Relaxed structures from a DFT study of these cases:
- a 2-atom Ir cluster on α-cristobalite SiO2(101) with 4.9 Cl per nm²
- a single Ir adatom on α-cristobalite SiO2(101) with 4.9 Cl per nm²
- a 3-atom Ir cluster on α-cristobalite SiO2(101) with 4.9 Cl per nm²
- a 4-atom Ir cluster on α-cristobalite SiO2(101) with 4.9 Cl per nm²
- a 5-atom Ir cluster on α-cristobalite SiO2(101) with 4.9 Cl per nm²
- a 6-atom Ir cluster on α-cristobalite SiO2(101) with 4.9 Cl per nm²

They can include metastable forms and reference structures, such as a clean host or a free molecule. Learned potentials proposed many of the starting structures, and made any amorphous part.

A slab (Cl8H8Ir4O56Si32, net moment 2 μB), relaxed in r2SCAN+rVV10 with the first 40 atoms held:
108
Lattice="12.8567 0 0 -2.0524 12.6918 0 0 0 27.2" pbc="T T F"
H 7.08 2.814 2
H 3.353 5.987 2
H -0.375 9.16 2
H 8.755 12.333 2
H 1.73 0.184 2.474
H 10.859 3.357 2.474
H 7.132 6.53 2.474
H 3.405 9.703 2.474
O 5.86 1.102 3.332
O 2.133 4.275 3.332
O 11.262 7.448 3.332
O 7.535 10.621 3.332
Si 6.589 2.542 3.355
Si 2.862 5.715 3.355
Si -0.866 8.888 3.355
Si 8.264 12.061 3.355
Si 2.254 0.294 3.843
O 9.267 0.518 3.774
Si 11.383 3.467 3.843
O 5.539 3.691 3.774
Si 7.656 6.64 3.843
O 1.812 6.864 3.774
Si 3.929 9.813 3.843
O 10.941 10.037 3.774
O 0 2.816 3.898
O 9.129 5.989 3.898
O 5.402 9.162 3.898
O 1.675 12.335 3.898
Si 5.232 0.017 4.345
O 2.383 1.84 4.29
Si 1.505 3.19 4.345
O 11.512 5.013 4.29
Si 10.634 6.363 4.345
O 7.785 8.186 4.29
Si 6.907 9.536 4.345
O 4.058 11.359 4.29
O 7.806 2.578 4.414
O 4.078 5.75 4.414
O 0.351 8.923 4.414
O 9.48 12.096 4.414
Si 9.104 1.718 4.844
Si 5.376 4.891 4.847
Si 1.648 8.064 4.841
Si 10.778 11.238 4.845
O 10.406 2.676 4.865
O 6.679 5.849 4.865
O 2.953 9.018 4.867
O -0.774 12.193 4.865
O 5.284 0.632 5.833
O 1.517 3.83 5.835
O 10.66 7.007 5.826
O 6.937 10.17 5.833
O 8.916 1.11 6.324
O 5.182 4.302 6.333
O 1.447 7.452 6.323
O 10.585 10.64 6.33
Si 4.779 0.392 7.346
Si 10.164 6.733 7.334
Si 6.449 9.907 7.346
O 0.335 2.105 7.383
Si 1.07 3.541 7.361
O 9.465 5.283 7.375
O 5.732 8.457 7.379
O 1.993 11.647 7.411
O 3.74 1.557 7.726
O 11.059 0.613 7.802
Si 9.583 1.266 7.789
O 7.336 3.791 7.778
Si 5.852 4.431 7.801
O 3.599 6.961 7.778
Si 2.13 7.627 7.776
O 9.118 7.87 7.789
O -0.128 10.131 7.792
Si -1.605 10.788 7.796
O 5.4 11.044 7.799
O 0.016 4.676 7.851
O 9.73 2.823 8.193
O 6.011 5.994 8.209
O 2.28 9.178 8.176
O -1.464 12.338 8.225
Si 12.543 0.976 8.332
O 2.332 3.616 8.349
Si 8.816 4.141 8.31
O 11.436 6.808 8.328
Si 5.087 7.299 8.292
Si 1.354 10.491 8.329
O 6.033 0.458 8.361
O 7.702 9.97 8.361
O 8.634 0.498 8.836
Si 3.597 2.737 8.835
O 4.932 3.637 8.841
Si -0.147 5.956 8.807
O 1.177 6.871 8.846
Si 8.976 9.099 8.834
O 10.306 10.005 8.838
Si 5.251 12.28 8.838
Cl 12.478 1.637 10.24
Cl 8.756 4.766 10.233
Cl 4.985 8.072 10.218
Cl 1.283 11.03 10.27
Cl 3.33 1.923 10.641
Cl 8.68 8.421 10.708
Cl 4.971 11.616 10.718
Cl -0.508 5.467 10.773
Ir 4.111 6.227 11.405
Ir 1.88 5.556 11.456
Ir 4.545 4.703 13.084
Ir 2.337 4.101 13.152

A slab (Cl8H8Ir4O56Si32, net moment 2 μB), relaxed in r2SCAN+rVV10 with the first 40 atoms held:
108
Lattice="12.8567 0 0 -2.0524 12.6918 0 0 0 27.2" pbc="T T F"
H 7.08 2.814 2
H 3.353 5.987 2
H -0.375 9.16 2
H 8.755 12.333 2
H 1.73 0.184 2.474
H 10.859 3.357 2.474
H 7.132 6.53 2.474
H 3.405 9.703 2.474
O 5.86 1.102 3.332
O 2.133 4.275 3.332
O 11.262 7.448 3.332
O 7.535 10.621 3.332
Si 6.589 2.542 3.355
Si 2.862 5.715 3.355
Si -0.866 8.888 3.355
Si 8.264 12.061 3.355
Si 2.254 0.294 3.843
O 9.267 0.518 3.774
Si 11.383 3.467 3.843
O 5.539 3.691 3.774
Si 7.656 6.64 3.843
O 1.812 6.864 3.774
Si 3.929 9.813 3.843
O 10.941 10.037 3.774
O 0 2.816 3.898
O 9.129 5.989 3.898
O 5.402 9.162 3.898
O 1.675 12.335 3.898
Si 5.232 0.017 4.345
O 2.383 1.84 4.29
Si 1.505 3.19 4.345
O 11.512 5.013 4.29
Si 10.634 6.363 4.345
O 7.785 8.186 4.29
Si 6.907 9.536 4.345
O 4.058 11.359 4.29
O 7.806 2.578 4.414
O 4.078 5.75 4.414
O 0.351 8.923 4.414
O 9.48 12.096 4.414
Si 9.101 1.724 4.836
Si 5.378 4.892 4.847
Si 10.78 11.24 4.841
O 10.413 2.665 4.868
O 6.676 5.854 4.862
Si 1.648 8.06 4.851
O 2.951 9.021 4.864
O -0.775 12.196 4.869
O 5.265 0.645 5.835
O 1.54 3.841 5.825
O 10.665 6.984 5.823
O 6.947 10.154 5.847
O 8.876 1.115 6.315
O 5.199 4.285 6.328
O 1.453 7.459 6.331
O 10.583 10.677 6.344
Si 1.058 3.622 7.347
Si 10.192 6.719 7.341
Si 4.778 0.393 7.352
O 0.314 2.17 7.369
O 9.405 5.315 7.414
O 5.7 8.461 7.391
Si 6.425 9.895 7.352
O 2.009 11.64 7.405
O 9.152 7.929 7.686
O 11.032 0.625 7.75
Si 9.544 1.275 7.768
O 3.726 1.533 7.786
O 7.362 3.806 7.795
Si 5.883 4.436 7.791
O 0.036 4.766 7.809
O 3.583 6.954 7.807
Si 2.1 7.603 7.809
O -0.136 10.183 7.825
Si -1.604 10.831 7.805
O 5.402 11.06 7.789
Si 12.508 1.015 8.242
O 9.73 2.829 8.178
O 5.997 6 8.198
O 2.259 9.17 8.191
O 11.51 6.913 8.264
Si 5.067 7.304 8.324
Si 1.367 10.495 8.336
O -1.487 12.39 8.25
O 6.035 0.467 8.365
O 2.314 3.635 8.354
O 7.668 9.949 8.405
Si 8.808 4.209 8.482
Si 8.995 9.114 8.74
O 8.636 0.499 8.842
Si 3.588 2.767 8.828
O 4.916 3.668 8.828
Si 5.249 12.283 8.839
Si -0.182 5.948 8.944
O 1.175 6.86 8.88
O 10.281 10.066 8.852
Ir 10.892 3.783 10.011
Cl 12.331 1.732 10.193
Cl 5.034 7.923 10.252
Cl 1.309 11.097 10.266
Ir 10.026 6.128 10.427
Cl 8.795 8.259 10.643
Cl 3.267 2.09 10.7
Cl 4.979 11.602 10.714
Ir 8.55 4.312 10.751
Ir -0.587 5.408 11.105
Cl 6.658 3.696 11.707
Cl 1.244 5.602 12.347

A slab (Cl8H8Ir4O56Si32, net moment 2 μB), relaxed in r2SCAN+rVV10 with the first 40 atoms held:
108
Lattice="12.8567 0 0 -2.0524 12.6918 0 0 0 27.2" pbc="T T F"
H 7.08 2.814 2
H 3.353 5.987 2
H -0.375 9.16 2
H 8.755 12.333 2
H 1.73 0.184 2.474
H 10.859 3.357 2.474
H 7.132 6.53 2.474
H 3.405 9.703 2.474
O 5.86 1.102 3.332
O 2.133 4.275 3.332
O 11.262 7.448 3.332
O 7.535 10.621 3.332
Si 6.589 2.542 3.355
Si 2.862 5.715 3.355
Si -0.866 8.888 3.355
Si 8.264 12.061 3.355
Si 2.254 0.294 3.843
O 9.267 0.518 3.774
Si 11.383 3.467 3.843
O 5.539 3.691 3.774
Si 7.656 6.64 3.843
O 1.812 6.864 3.774
Si 3.929 9.813 3.843
O 10.941 10.037 3.774
O 0 2.816 3.898
O 9.129 5.989 3.898
O 5.402 9.162 3.898
O 1.675 12.335 3.898
Si 5.232 0.017 4.345
O 2.383 1.84 4.29
Si 1.505 3.19 4.345
O 11.512 5.013 4.29
Si 10.634 6.363 4.345
O 7.785 8.186 4.29
Si 6.907 9.536 4.345
O 4.058 11.359 4.29
O 7.806 2.578 4.414
O 4.078 5.75 4.414
O 0.351 8.923 4.414
O 9.48 12.096 4.414
Si 9.109 1.722 4.845
Si 5.376 4.892 4.839
Si 1.649 8.064 4.843
Si 10.776 11.237 4.842
O 10.409 2.68 4.862
O 6.679 5.847 4.866
O 2.952 9.02 4.866
O -0.775 12.191 4.866
O 5.257 0.633 5.841
O 1.559 3.821 5.836
O 10.634 6.978 5.844
O 6.931 10.169 5.83
O 8.952 1.134 6.333
O 5.169 4.278 6.313
O 1.447 7.455 6.322
O 10.562 10.626 6.319
Si 4.739 0.347 7.343
O 0.338 2.083 7.326
Si 1.061 3.531 7.342
O 5.726 8.416 7.347
Si 6.429 9.868 7.332
O 1.942 11.606 7.349
O 9.458 5.249 7.419
Si 10.163 6.7 7.365
Si 9.571 1.259 7.825
O 3.709 1.504 7.791
O 7.317 3.784 7.772
Si 5.839 4.428 7.773
O 0.006 4.666 7.793
O 3.587 6.943 7.785
Si 2.111 7.599 7.789
O 9.117 7.832 7.848
O -0.157 10.081 7.774
Si -1.626 10.752 7.783
O 5.342 10.97 7.779
O 11.068 0.645 7.859
O 5.988 5.977 8.195
O 2.25 9.153 8.206
O -1.456 12.308 8.195
Si 12.577 0.956 8.297
O 9.714 2.809 8.261
Si 5.075 7.296 8.301
O 7.682 9.941 8.341
Si 1.32 10.464 8.301
O 5.97 0.373 8.383
O 2.289 3.574 8.391
Si 8.783 4.113 8.352
O 11.439 6.772 8.352
O 8.578 0.414 8.749
Si 3.587 2.724 8.848
O 4.896 3.661 8.822
Si -0.151 5.898 8.832
O 1.174 6.815 8.836
O 10.289 9.989 8.836
Si 5.212 12.209 8.809
Si 8.953 9.094 8.853
Cl 0.016 1.722 10.201
Cl 8.711 4.951 10.244
Cl 5.016 7.914 10.225
Cl 1.225 11.107 10.215
Cl 3.413 2.064 10.741
Cl -0.456 5.231 10.708
Cl 4.814 11.424 10.673
Cl 8.626 8.49 10.754
Ir 7.686 2.857 11.083
Ir 11.235 0.193 11.298
Ir 7.288 11.578 11.475
Ir 9.192 1.337 11.78

A slab (Cl8H8Ir4O56Si32, net moment 2 μB), relaxed in PBEsol with the first 40 atoms held:
108
Lattice="12.8567 0 0 -2.0524 12.6918 0 0 0 27.2" pbc="T T F"
H 7.08 2.814 2
H 3.353 5.987 2
H -0.375 9.16 2
H 8.755 12.333 2
H 1.73 0.184 2.474
H 10.859 3.357 2.474
H 7.132 6.53 2.474
H 3.405 9.703 2.474
O 5.86 1.102 3.332
O 2.133 4.275 3.332
O 11.262 7.448 3.332
O 7.535 10.621 3.332
Si 6.589 2.542 3.355
Si 2.862 5.715 3.355
Si -0.866 8.888 3.355
Si 8.264 12.061 3.355
Si 2.254 0.294 3.843
O 9.267 0.518 3.774
Si 11.383 3.467 3.843
O 5.539 3.691 3.774
Si 7.656 6.64 3.843
O 1.812 6.864 3.774
Si 3.929 9.813 3.843
O 10.941 10.037 3.774
O 0 2.816 3.898
O 9.129 5.989 3.898
O 5.402 9.162 3.898
O 1.675 12.335 3.898
Si 5.232 0.017 4.345
O 2.383 1.84 4.29
Si 1.505 3.19 4.345
O 11.512 5.013 4.29
Si 10.634 6.363 4.345
O 7.785 8.186 4.29
Si 6.907 9.536 4.345
O 4.058 11.359 4.29
O 7.806 2.578 4.414
O 4.078 5.75 4.414
O 0.351 8.923 4.414
O 9.48 12.096 4.414
Si 9.103 1.709 4.843
Si 1.654 8.069 4.847
O 10.415 2.658 4.862
Si 5.381 4.892 4.864
O 6.686 5.854 4.879
O 2.961 9.024 4.882
Si 10.782 11.243 4.867
O -0.762 12.193 4.877
O 5.271 0.666 5.837
O 6.949 10.181 5.84
O 1.516 3.784 5.857
O 10.637 6.905 5.883
O 8.92 0.99 6.285
O 5.198 4.344 6.378
O 1.461 7.497 6.352
O 10.615 10.706 6.387
Si 4.748 0.553 7.361
Si 1.061 3.688 7.406
Si 10.144 6.871 7.428
Si 6.462 10.052 7.374
O 5.657 8.662 7.515
O 1.895 11.854 7.508
Si 9.686 1.448 7.649
O 9.713 3.061 7.558
O 11.122 0.699 7.701
O 3.774 1.791 7.723
O 0.291 2.32 7.717
O 0.087 4.964 7.709
O 9.22 8.177 7.679
O 5.471 11.293 7.742
Si 5.878 4.58 7.846
O 9.301 5.572 7.827
Si 2.153 7.785 7.793
O 7.324 3.893 7.901
O 3.601 7.074 7.858
O -0.148 10.247 7.934
Si -1.606 10.971 7.868
O 2.321 9.362 8.107
O 6.03 6.161 8.189
O -1.421 12.527 8.252
O 6.002 0.623 8.403
O 2.341 3.876 8.384
O 11.438 6.995 8.425
Si 5.082 7.446 8.405
O 7.691 10.152 8.422
Si 1.35 10.628 8.403
Si 8.855 4.136 8.461
Si 12.478 1.099 8.588
O 8.618 0.805 8.821
Si 3.594 2.957 8.844
Si -0.098 6.154 8.77
Si 8.999 9.284 8.842
Si 5.25 12.469 8.82
O 4.907 3.887 8.946
O 1.182 7.119 8.914
O 10.275 10.264 8.956
Ir 9.884 1.629 10.28
Ir 11.266 3.63 10.35
Cl 5.001 7.966 10.362
Cl 1.421 11.078 10.374
Cl 8.708 8.417 10.646
Cl 3.231 2.165 10.668
Ir 8.877 3.816 10.719
Cl 5.136 11.811 10.723
Ir 12.188 1.368 10.844
Cl -0.199 5.439 10.758
Cl 7.234 4.971 11.622
Cl 0.594 0.075 12.104

A slab (Cl8H8Ir4O56Si32, net moment 2 μB), relaxed in rev-vdW-DF2 with the first 40 atoms held:
108
Lattice="12.8567 0 0 -2.0524 12.6918 0 0 0 27.2" pbc="T T F"
H 7.08 2.814 2
H 3.353 5.987 2
H -0.375 9.16 2
H 8.755 12.333 2
H 1.73 0.184 2.474
H 10.859 3.357 2.474
H 7.132 6.53 2.474
H 3.405 9.703 2.474
O 5.86 1.102 3.332
O 2.133 4.275 3.332
O 11.262 7.448 3.332
O 7.535 10.621 3.332
Si 6.589 2.542 3.355
Si 2.862 5.715 3.355
Si -0.866 8.888 3.355
Si 8.264 12.061 3.355
Si 2.254 0.294 3.843
O 9.267 0.518 3.774
Si 11.383 3.467 3.843
O 5.539 3.691 3.774
Si 7.656 6.64 3.843
O 1.812 6.864 3.774
Si 3.929 9.813 3.843
O 10.941 10.037 3.774
O 0 2.816 3.898
O 9.129 5.989 3.898
O 5.402 9.162 3.898
O 1.675 12.335 3.898
Si 5.232 0.017 4.345
O 2.383 1.84 4.29
Si 1.505 3.19 4.345
O 11.512 5.013 4.29
Si 10.634 6.363 4.345
O 7.785 8.186 4.29
Si 6.907 9.536 4.345
O 4.058 11.359 4.29
O 7.806 2.578 4.414
O 4.078 5.75 4.414
O 0.351 8.923 4.414
O 9.48 12.096 4.414
Si 9.111 1.722 4.857
O 10.422 2.677 4.889
Si 5.377 4.89 4.864
O 6.685 5.851 4.889
Si 1.649 8.058 4.863
O 2.958 9.022 4.893
Si 10.778 11.232 4.855
O -0.77 12.196 4.894
O 6.922 10.197 5.843
O 5.261 0.65 5.851
O 1.552 3.815 5.851
O 10.638 6.947 5.865
O 8.966 1.08 6.334
O 10.573 10.58 6.329
O 5.148 4.301 6.355
O 1.437 7.439 6.351
O 5.801 8.362 7.315
Si 4.741 0.36 7.36
Si 1.105 3.6 7.392
Si 10.191 6.712 7.417
Si 6.447 9.846 7.356
O 1.961 11.602 7.364
O 0.393 2.141 7.509
O 9.529 5.271 7.641
O 7.399 3.783 7.662
Si 9.624 1.273 7.812
O 3.687 1.493 7.839
Si 5.92 4.402 7.793
O 0.031 4.733 7.817
O 3.627 6.904 7.755
Si 2.154 7.582 7.807
O 9.146 7.9 7.812
O -0.121 10.021 7.814
Si -1.585 10.725 7.787
O 11.121 0.603 7.873
O 5.301 10.895 7.88
O -1.347 12.302 8.125
O 2.33 9.149 8.209
Si 12.632 0.909 8.323
O 9.735 2.804 8.262
O 6.02 5.951 8.303
Si 5.107 7.283 8.314
Si 1.365 10.44 8.324
O 6 0.395 8.404
O 2.376 3.683 8.401
O 11.508 6.908 8.369
O 7.686 9.979 8.398
Si 8.765 4.125 8.58
O 8.677 0.347 8.752
Si 5.253 12.227 8.799
Si 3.628 2.755 8.876
O 5.009 3.581 8.86
Si -0.132 5.966 8.871
O 1.24 6.834 8.918
Si 8.977 9.11 8.879
O 10.295 10.066 8.894
Cl 4.955 8.095 10.173
Cl 1.31 11.079 10.259
Cl -0.001 1.308 10.395
Cl -0.494 5.247 10.741
Cl 3.349 2.119 10.784
Ir 8.112 4.622 10.766
Cl 8.698 8.435 10.765
Cl 5.043 11.707 10.844
Ir 10.681 1.069 11.431
Ir 9.572 3.073 11.461
Ir 8.295 0.948 11.725
Cl 6.567 5.677 11.99

A slab (Cl8H8Ir4O56Si32, net moment 2 μB), relaxed in PBEsol with the first 40 atoms held:
108
Lattice="12.8567 0 0 -2.0524 12.6918 0 0 0 27.2" pbc="T T F"
H 7.08 2.814 2
H 3.353 5.987 2
H -0.375 9.16 2
H 8.755 12.333 2
H 1.73 0.184 2.474
H 10.859 3.357 2.474
H 7.132 6.53 2.474
H 3.405 9.703 2.474
O 5.86 1.102 3.332
O 2.133 4.275 3.332
O 11.262 7.448 3.332
O 7.535 10.621 3.332
Si 6.589 2.542 3.355
Si 2.862 5.715 3.355
Si -0.866 8.888 3.355
Si 8.264 12.061 3.355
Si 2.254 0.294 3.843
O 9.267 0.518 3.774
Si 11.383 3.467 3.843
O 5.539 3.691 3.774
Si 7.656 6.64 3.843
O 1.812 6.864 3.774
Si 3.929 9.813 3.843
O 10.941 10.037 3.774
O 0 2.816 3.898
O 9.129 5.989 3.898
O 5.402 9.162 3.898
O 1.675 12.335 3.898
Si 5.232 0.017 4.345
O 2.383 1.84 4.29
Si 1.505 3.19 4.345
O 11.512 5.013 4.29
Si 10.634 6.363 4.345
O 7.785 8.186 4.29
Si 6.907 9.536 4.345
O 4.058 11.359 4.29
O 7.806 2.578 4.414
O 4.078 5.75 4.414
O 0.351 8.923 4.414
O 9.48 12.096 4.414
Si 9.107 1.718 4.856
O 10.412 2.678 4.882
Si 5.38 4.891 4.86
O 6.686 5.851 4.881
Si 1.652 8.065 4.852
O 2.96 9.019 4.884
Si 10.781 11.237 4.858
O -0.768 12.195 4.881
O 5.281 0.632 5.844
O 1.509 3.822 5.848
O 10.664 6.997 5.841
O 6.931 10.15 5.851
O 8.915 1.114 6.347
O 1.445 7.459 6.343
O 5.189 4.31 6.359
O 10.586 10.642 6.351
Si 4.779 0.392 7.367
O 0.327 2.103 7.424
Si 1.068 3.541 7.385
O 9.463 5.279 7.409
Si 10.169 6.73 7.359
Si 6.451 9.904 7.378
O 1.99 11.643 7.433
O 5.73 8.455 7.458
O 11.059 0.596 7.836
Si 9.584 1.267 7.82
O 3.731 1.554 7.757
O 7.339 3.782 7.828
Si 5.854 4.432 7.839
O 3.596 6.944 7.808
Si 2.13 7.635 7.803
O 9.118 7.875 7.808
O -0.125 10.117 7.829
Si -1.601 10.79 7.826
O 5.396 11.052 7.814
O 0.009 4.678 7.883
O 9.747 2.823 8.243
O 2.3 9.186 8.221
O 6.016 5.992 8.281
O -1.447 12.34 8.27
O 6.033 0.471 8.392
Si 12.539 0.972 8.384
O 2.335 3.632 8.375
Si 8.822 4.142 8.366
O 11.434 6.813 8.373
Si 5.072 7.291 8.367
O 7.711 9.99 8.394
Si 1.357 10.496 8.375
O 8.636 0.503 8.883
Si 3.592 2.735 8.874
O 4.935 3.635 8.888
Si -0.141 5.958 8.851
O 1.177 6.889 8.886
Si 8.979 9.099 8.868
O 10.313 10.009 8.884
Si 5.25 12.28 8.871
Cl 12.468 1.613 10.3
Cl 8.78 4.761 10.293
Cl 4.903 8.03 10.319
Cl 1.288 11.049 10.314
Cl 3.304 1.958 10.697
Cl 8.671 8.422 10.744
Cl -0.487 5.52 10.844
Cl 4.965 11.609 10.753
Ir 1.816 5.524 11.543
Ir 4.038 6.232 11.486
Ir 2.321 4.077 13.23
Ir 4.501 4.738 13.165

A slab (Cl8H8Ir4O56Si32, net moment 2 μB), relaxed in rev-vdW-DF2 with the first 40 atoms held:
108
Lattice="12.8567 0 0 -2.0524 12.6918 0 0 0 27.2" pbc="T T F"
H 7.08 2.814 2
H 3.353 5.987 2
H -0.375 9.16 2
H 8.755 12.333 2
H 1.73 0.184 2.474
H 10.859 3.357 2.474
H 7.132 6.53 2.474
H 3.405 9.703 2.474
O 5.86 1.102 3.332
O 2.133 4.275 3.332
O 11.262 7.448 3.332
O 7.535 10.621 3.332
Si 6.589 2.542 3.355
Si 2.862 5.715 3.355
Si -0.866 8.888 3.355
Si 8.264 12.061 3.355
Si 2.254 0.294 3.843
O 9.267 0.518 3.774
Si 11.383 3.467 3.843
O 5.539 3.691 3.774
Si 7.656 6.64 3.843
O 1.812 6.864 3.774
Si 3.929 9.813 3.843
O 10.941 10.037 3.774
O 0 2.816 3.898
O 9.129 5.989 3.898
O 5.402 9.162 3.898
O 1.675 12.335 3.898
Si 5.232 0.017 4.345
O 2.383 1.84 4.29
Si 1.505 3.19 4.345
O 11.512 5.013 4.29
Si 10.634 6.363 4.345
O 7.785 8.186 4.29
Si 6.907 9.536 4.345
O 4.058 11.359 4.29
O 7.806 2.578 4.414
O 4.078 5.75 4.414
O 0.351 8.923 4.414
O 9.48 12.096 4.414
Si 9.105 1.714 4.862
O 10.414 2.677 4.892
Si 5.378 4.887 4.865
O 6.687 5.85 4.891
Si 1.65 8.061 4.859
O 2.961 9.019 4.894
Si 10.779 11.234 4.863
O -0.767 12.194 4.891
O 5.284 0.639 5.845
O 1.514 3.835 5.847
O 10.661 7.009 5.84
O 6.936 10.175 5.846
O 8.906 1.094 6.348
O 1.438 7.437 6.345
O 5.174 4.289 6.359
O 10.576 10.623 6.353
Si 4.766 0.398 7.364
O 0.326 2.098 7.406
Si 1.056 3.547 7.381
O 9.457 5.276 7.401
Si 10.153 6.737 7.355
O 5.726 8.45 7.406
Si 6.438 9.913 7.367
O 1.985 11.639 7.431
O 3.707 1.561 7.741
O 11.064 0.565 7.826
Si 9.588 1.246 7.819
O 7.341 3.747 7.809
Si 5.856 4.411 7.835
O 3.602 6.912 7.805
Si 2.135 7.611 7.805
O 9.088 7.876 7.802
O -0.122 10.085 7.817
Si -1.598 10.769 7.826
O 5.368 11.049 7.814
O -0.017 4.681 7.869
O 9.766 2.81 8.225
O 2.319 9.169 8.205
O 6.038 5.98 8.255
Si 5.09 7.282 8.331
O -1.427 12.326 8.256
O 6.016 0.482 8.401
Si 12.548 0.957 8.369
O 2.314 3.642 8.391
Si 8.824 4.123 8.351
O 11.417 6.829 8.378
O 7.687 9.995 8.403
Si 1.362 10.474 8.365
O 8.632 0.493 8.887
Si 3.576 2.735 8.875
O 4.927 3.631 8.893
Si -0.161 5.958 8.851
O 1.174 6.873 8.894
Si 8.96 9.1 8.874
O 10.306 10.001 8.889
Si 5.233 12.282 8.878
Cl 12.468 1.607 10.293
Cl 8.756 4.734 10.289
Cl 4.959 8.045 10.279
Cl 1.278 11.006 10.32
Cl 3.297 1.919 10.691
Cl -0.51 5.465 10.834
Cl 8.654 8.407 10.753
Cl 4.946 11.604 10.765
Ir 4.105 6.223 11.519
Ir 1.861 5.546 11.576
Ir 4.545 4.723 13.224
Ir 2.334 4.096 13.294

A slab (Cl8H8Ir5O56Si32, net moment 3 μB), relaxed in r2SCAN+rVV10 with the first 40 atoms held:
109
Lattice="12.8567 0 0 -2.0524 12.6918 0 0 0 27.2" pbc="T T F"
H 7.08 2.814 2
H 3.353 5.987 2
H -0.375 9.16 2
H 8.755 12.333 2
H 1.73 0.184 2.474
H 10.859 3.357 2.474
H 7.132 6.53 2.474
H 3.405 9.703 2.474
O 5.86 1.102 3.332
O 2.133 4.275 3.332
O 11.262 7.448 3.332
O 7.535 10.621 3.332
Si 6.589 2.542 3.355
Si 2.862 5.715 3.355
Si -0.866 8.888 3.355
Si 8.264 12.061 3.355
Si 2.254 0.294 3.843
O 9.267 0.518 3.774
Si 11.383 3.467 3.843
O 5.539 3.691 3.774
Si 7.656 6.64 3.843
O 1.812 6.864 3.774
Si 3.929 9.813 3.843
O 10.941 10.037 3.774
O 0 2.816 3.898
O 9.129 5.989 3.898
O 5.402 9.162 3.898
O 1.675 12.335 3.898
Si 5.232 0.017 4.345
O 2.383 1.84 4.29
Si 1.505 3.19 4.345
O 11.512 5.013 4.29
Si 10.634 6.363 4.345
O 7.785 8.186 4.29
Si 6.907 9.536 4.345
O 4.058 11.359 4.29
O 7.806 2.578 4.414
O 4.078 5.75 4.414
O 0.351 8.923 4.414
O 9.48 12.096 4.414
Si 9.103 1.717 4.835
Si 5.378 4.891 4.849
Si 1.642 8.063 4.834
Si 10.782 11.243 4.828
O 10.406 2.672 4.861
O 6.679 5.85 4.864
O 2.949 9.016 4.867
O -0.773 12.198 4.859
O 5.262 0.622 5.842
O 1.577 3.847 5.821
O 6.959 10.14 5.85
O 10.636 6.939 5.867
O 8.906 1.077 6.299
O 5.22 4.288 6.338
O 1.367 7.457 6.303
O 10.622 10.635 6.302
Si 1.063 3.649 7.332
Si 4.791 0.455 7.372
O 0.235 2.275 7.383
Si 10.209 6.873 7.432
Si 6.46 9.961 7.381
O 5.645 8.569 7.453
O 1.966 11.738 7.538
O 3.583 6.97 7.582
Si 9.605 1.331 7.732
O 3.765 1.642 7.735
O 0.064 4.845 7.736
O 9.388 5.504 7.692
Si 2.128 7.639 7.711
Si -1.593 10.946 7.743
O 5.46 11.19 7.73
O 11.072 0.65 7.761
Si 5.855 4.51 7.814
O 9.361 8.178 7.813
O 7.338 3.883 7.89
O -0.163 10.193 7.864
O 9.778 2.92 7.965
O -1.327 12.522 7.99
O 2.28 9.211 8.058
O 5.943 6.077 8.177
Si 12.554 1.045 8.259
Si 4.989 7.365 8.28
Si 1.35 10.487 8.316
O 6.051 0.546 8.372
O 2.29 3.675 8.38
Si 8.847 4.168 8.397
O 11.513 6.884 8.398
O 7.635 9.987 8.469
O 8.65 0.655 8.841
Si 3.587 2.822 8.824
Si -0.068 6.032 8.819
O 10.142 10.495 8.795
Si 5.303 12.382 8.809
O 4.89 3.763 8.869
O 1.27 6.916 8.868
Si 8.969 9.219 9.029
Cl 12.508 1.498 10.231
Cl 7.776 7.38 10.235
Cl 4.55 7.892 10.188
Cl 8.923 4.22 10.421
Cl 1.386 10.864 10.363
Cl 3.31 2.048 10.667
Cl -0.189 5.089 10.672
Cl 5.033 11.649 10.669
Ir 10.276 9.787 10.85
Ir -0.205 9.287 11.272
Ir 9.65 7.548 11.57
Ir -0.91 7.017 11.893
Ir 10.977 8.962 13.086
